Relaxed surfaces of Sr2Ir3O8 (R-3m)

Miller indices refer to the conventional cell with roughly a = 6.4 Å, c = 15.7 Å. A slab's termination, or an adsorbate's site, needn't be the most stable one. Unless it was free, the lattice is the bulk crystal's, which may come from another functional.

A (11-23) slab (12 Ir, 32 O and 8 Sr atoms, net moment 3.8 μB), relaxed in r2SCAN with the first 20 atoms held:
52
Lattice="6.3884 0 0 -3.227 10.5443 0 0 0 26.2197" pbc="T T F"
Ir 1.548 4.324 11.255
Ir 3.129 9.596 11.255
Sr -1.402 6.166 11.434
O 1.129 6.249 11.608
O -0.259 0.919 11.939
O 3.355 4.507 12.094
O -1.457 10.013 12.137
Ir 1.548 1.451 12.613
O 1.325 3.433 13.088
O 2.902 8.94 13.131
O 3.355 1.984 13.287
O -1.261 7.198 13.618
Sr 1.271 7.28 13.791
Ir 3.129 3.85 13.971
Ir -1.679 9.123 13.971
Sr 4.986 0.42 14.15
O 1.129 0.503 14.324
O 2.902 5.717 14.654
O 0.128 9.305 14.81
O 4.932 4.267 14.853
O 0.133 3.301 7.408
O -0.427 9.874 7.787
O 1.838 8.183 8.176
Sr -2.069 8.188 8.325
Sr 1.598 1.444 8.593
Ir 0.057 4.623 8.569
Ir 1.216 10.004 8.676
O 4.088 1.263 8.968
O -0.299 6.572 9.148
O 3.207 10.27 9.344
O 1.77 5.273 9.42
Ir 1.47 7.21 9.89
O -0.261 4.133 10.421
O 3.328 7.733 10.538
O 1.281 9.191 10.474
O 1.91 2.378 10.864
Sr 4.43 2.435 11.049
Ir -1.691 6.256 15.363
O 2.889 3.188 15.822
O -2.011 8.244 15.821
O 0.102 6.89 16.041
O 5.311 1.468 16.309
Sr 1.29 1.446 16.687
Ir 4.712 3.377 16.673
Ir -0.21 8.794 16.69
Sr 1.793 5.278 16.903
O 4.25 5.287 17.03
O 0.087 3.619 17.227
O 1.547 9.279 17.362
Ir 4.057 0.479 17.485
O 3.849 2.284 18.1
O -0.75 9.979 18.106

A (20-25) slab (15 Ir, 40 O and 10 Sr atoms, net moment 3.6 μB), relaxed in r2SCAN:
65
Lattice="6.3555 0 0 -3.1777 13.9119 0 0 0 24.8209" pbc="T T F"
Sr 0 3.861 7.843
O 3.178 6.44 8.105
O 3.178 8.779 8.173
O -1.877 13.158 8.216
O 1.877 13.158 8.216
O 0 6.329 8.286
Ir -1.611 7.581 8.342
Ir 1.611 7.581 8.342
O 0 8.913 8.313
Ir 0 0.533 8.517
O 1.382 2.019 8.488
O 4.973 2.019 8.488
Sr 3.178 11.098 8.761
Sr 0 12.955 9.712
O 0 3.721 10.216
O -1.346 8.067 10.209
O 1.346 8.067 10.209
Ir 0 9.52 10.32
O 0 1.191 10.397
Ir 1.6 2.498 10.398
Ir 4.755 2.498 10.398
O 3.178 3.813 10.419
O -1.414 10.92 10.453
O 1.414 10.92 10.453
O 3.178 1.291 10.586
Sr 0 6.008 10.9
Sr 3.178 7.861 11.807
O 0 12.534 12.246
O 1.799 2.954 12.344
O 4.556 2.954 12.344
O 0 10.02 12.332
Ir 3.178 4.385 12.41
Ir -1.589 11.341 12.41
Ir 1.589 11.341 12.41
O 1.799 5.817 12.477
O 4.556 5.817 12.477
O 3.178 12.662 12.489
O 3.178 10.148 12.575
Sr 3.178 0.91 13.014
Sr 0 2.763 13.921
O 3.178 7.48 14.235
O 3.178 4.957 14.402
Ir 1.6 6.273 14.423
Ir 4.755 6.273 14.423
O 0 7.579 14.424
O -1.764 11.763 14.368
O 1.764 11.763 14.368
Ir 3.178 13.162 14.501
O 1.346 0.704 14.612
O 5.009 0.704 14.612
O 0 5.049 14.605
Sr 3.178 9.727 15.109
Sr 0 11.584 16.06
O -1.382 6.752 16.332
O 1.382 6.752 16.332
Ir 0 8.238 16.304
Ir 1.611 1.19 16.479
Ir 4.745 1.19 16.479
O 0 2.442 16.535
O 3.178 13.77 16.508
O -1.301 9.525 16.605
O 1.301 9.525 16.605
O 0 13.904 16.647
O 3.178 2.331 16.716
Sr 0 4.91 16.978

A (01-12) slab (9 Ir, 24 O and 6 Sr atoms, net moment 3.1 μB), relaxed in r2SCAN with the first 15 atoms held:
39
Lattice="6.3884 0 0 0 6.3555 0 0 0 28.7814" pbc="T T F"
O 1.457 0 12.07
O 1.261 3.178 12.206
Sr 5.118 3.178 12.398
O 3.486 1.396 12.51
O 3.486 4.96 12.51
Ir 1.679 1.589 13.347
Ir 1.679 4.767 13.347
O 6.261 1.782 14.184
O 6.261 4.573 14.184
Sr 4.629 0 14.296
O 2.098 0 14.489
O 1.902 3.178 14.624
Ir 0.098 3.178 15.6
O 4.684 3.178 16.576
O 4.488 0 16.711
O 4.443 0 7.719
Sr 2.016 0 7.874
O 0.236 1.66 8.185
O 0.236 4.695 8.185
Ir 4.909 1.625 8.837
Ir 4.909 4.731 8.837
O 3.071 1.404 9.647
O 3.071 4.951 9.647
Sr 1.444 3.178 9.809
O 5.292 3.178 10.013
O 5.06 0 10.206
Ir 3.268 0 11.094
Sr 1.918 0 16.83
O 0.327 1.795 17.046
O 0.327 4.56 17.046
Ir 4.907 1.608 17.865
Ir 4.907 4.747 17.865
O 3.071 1.476 18.687
O 3.071 4.879 18.687
Sr 1.252 3.178 18.888
O 5.256 3.178 19.019
O 5.086 0 19.149
Ir 3.16 0 19.916
O 2.541 0 21.494

A (10-11) slab (6 Ir, 16 O and 4 Sr atoms, net moment 2.2 μB), relaxed in r2SCAN with the first 13 atoms held:
26
Lattice="6.3884 0 0 -3.227 5.5134 0 0 0 24.5043" pbc="T T F"
O -1.836 4.716 10.486
O 2.968 1.961 10.724
Ir 3.194 0 11.048
Ir -1.613 2.757 11.048
O 0.193 3.552 11.373
O 4.997 0.798 11.611
Sr 1.825 2.617 12.894
O 2.968 0.353 13.005
O 4.356 2.774 13.005
Ir 4.775 0.925 13.645
O 0.193 1.498 14.285
O 1.966 4.59 14.285
Sr -1.891 4.747 14.396
Sr 5.016 0.787 7.746
O 1.082 0.897 7.822
O 2.934 4.127 7.822
Ir -1.771 4.679 8.492
O -1.25 2.765 9.064
O 0.143 5.196 9.064
Sr 1.325 2.903 9.166
O 4.548 1.055 15.684
O -0.211 3.784 15.854
Ir 0.016 1.844 16.186
Ir 1.578 4.568 16.186
O -3.124 5.455 16.665
O 1.628 2.73 16.799

A (02-21) slab (12 Ir, 32 O and 8 Sr atoms, net moment 7.7 μB), relaxed in r2SCAN:
52
Lattice="6.3555 0 0 -3.1777 10.6186 0 0 0 25.9038" pbc="T T F"
O 0 7.458 7.821
O 1.436 2.466 7.851
O 4.92 2.466 7.851
O 3.178 7.253 7.951
Sr 3.178 0.899 8.443
Ir -1.575 8.036 8.82
Ir 1.575 8.036 8.82
Ir 0 2.854 8.907
Sr 3.178 4.939 8.993
O 0 9.164 9.5
O 3.178 8.931 9.825
O 1.422 3.762 10.146
O 4.934 3.762 10.146
O -1.82 6.935 10.403
O 1.82 6.935 10.403
O 0 1.689 10.563
O 3.178 1.581 10.72
Sr 0 5.483 11.205
Ir 1.591 2.419 11.638
Ir 4.765 2.419 11.638
Ir 3.178 7.765 11.563
Sr 0 9.957 11.883
O 0 3.288 12.483
O 3.178 3.154 12.701
O -1.791 8.557 12.751
O 1.791 8.557 12.751
O 1.791 1.111 13.153
O 4.564 1.111 13.153
O 3.178 6.514 13.203
O 0 6.379 13.421
Sr 3.178 10.329 14.021
Ir 3.178 1.902 14.341
Ir -1.591 7.248 14.266
Ir 1.591 7.248 14.266
Sr 0 4.185 14.699
O 3.178 8.087 15.184
O 0 7.978 15.341
O 1.82 2.732 15.501
O 4.536 2.732 15.501
O -1.422 5.906 15.758
O 1.422 5.906 15.758
O 3.178 0.737 16.079
O 0 0.503 16.404
Sr 3.178 4.728 16.911
Ir 0 6.814 16.997
Ir 1.575 1.631 17.084
Ir 4.78 1.631 17.084
Sr 3.178 8.769 17.46
O 3.178 2.414 17.953
O 0 2.21 18.083
O -1.436 7.201 18.053
O 1.436 7.201 18.053

A (21-31) slab (15 Ir, 40 O and 10 Sr atoms, net moment 4.8 μB), relaxed in r2SCAN with the first 25 atoms held:
65
Lattice="6.3884 0 0 3.2926 13.8851 0 0 0 25.3583" pbc="T T F"
O 1.195 0.354 10.919
Sr 5.052 0.542 10.875
O 6.647 5.356 11.177
Ir 4.84 6.215 11.173
O 3.034 7.074 11.17
O 8.486 12.076 11.427
Sr 4.629 11.889 11.471
O 6.195 2.6 11.825
O 7.845 9.722 11.981
Ir 1.613 1.829 12.204
Ir 3.26 8.772 12.204
O 5.063 7.822 12.428
O 3.42 1.059 12.584
Sr 1.891 5.655 12.937
O 4.422 5.468 12.981
O 3.486 10.469 13.239
Ir 8.067 11.329 13.235
O 6.261 12.188 13.232
Sr 4.563 3.117 13.534
O 2.032 3.304 13.49
O 3.034 7.713 13.887
O 1.391 0.95 14.043
Ir 3.194 0 14.267
Ir 4.84 6.943 14.267
O 8.29 12.935 14.49
O 4.272 5.778 6.644
Ir 5.112 5.582 8.113
O 3.423 0.908 8.306
O 4.787 13.238 8.293
O 6.723 4.628 8.438
Sr 5.155 9.404 8.732
O 8.262 11.957 8.728
Ir 6.597 12.885 8.76
O 6.369 1.929 9.145
O 7.577 9.047 9.103
Ir 1.736 1.054 9.183
Sr 7.913 6.685 9.388
O 5.206 7.031 9.357
O 6.192 11.203 9.775
O 4.667 4.604 9.875
Ir 6.478 3.619 10.127
Ir 8.063 10.578 10.147
O 1.922 2.758 10.404
O 3.519 9.827 10.482
O 6.663 6.384 14.59
Sr 5.207 10.862 14.964
O 7.667 10.581 15.051
O 3.454 1.704 15.306
Ir 1.63 2.502 15.319
O 6.206 3.414 15.344
O 4.982 8.53 15.538
Sr 2.374 8.706 15.995
O 6.298 12.866 15.998
Ir 6.766 5.179 16.124
O 2.004 4.181 16.239
O 4.94 6.17 16.233
Ir 8.155 12.107 16.33
O 3.452 11.199 16.684
O 1.106 1.532 16.888
Sr 5.114 1.867 16.99
O 7.281 6.859 17.101
Ir 5.69 7.852 17.163
Sr 4.578 13.16 17.627
O 8.56 13.435 17.655
O 5.28 8.638 18.622
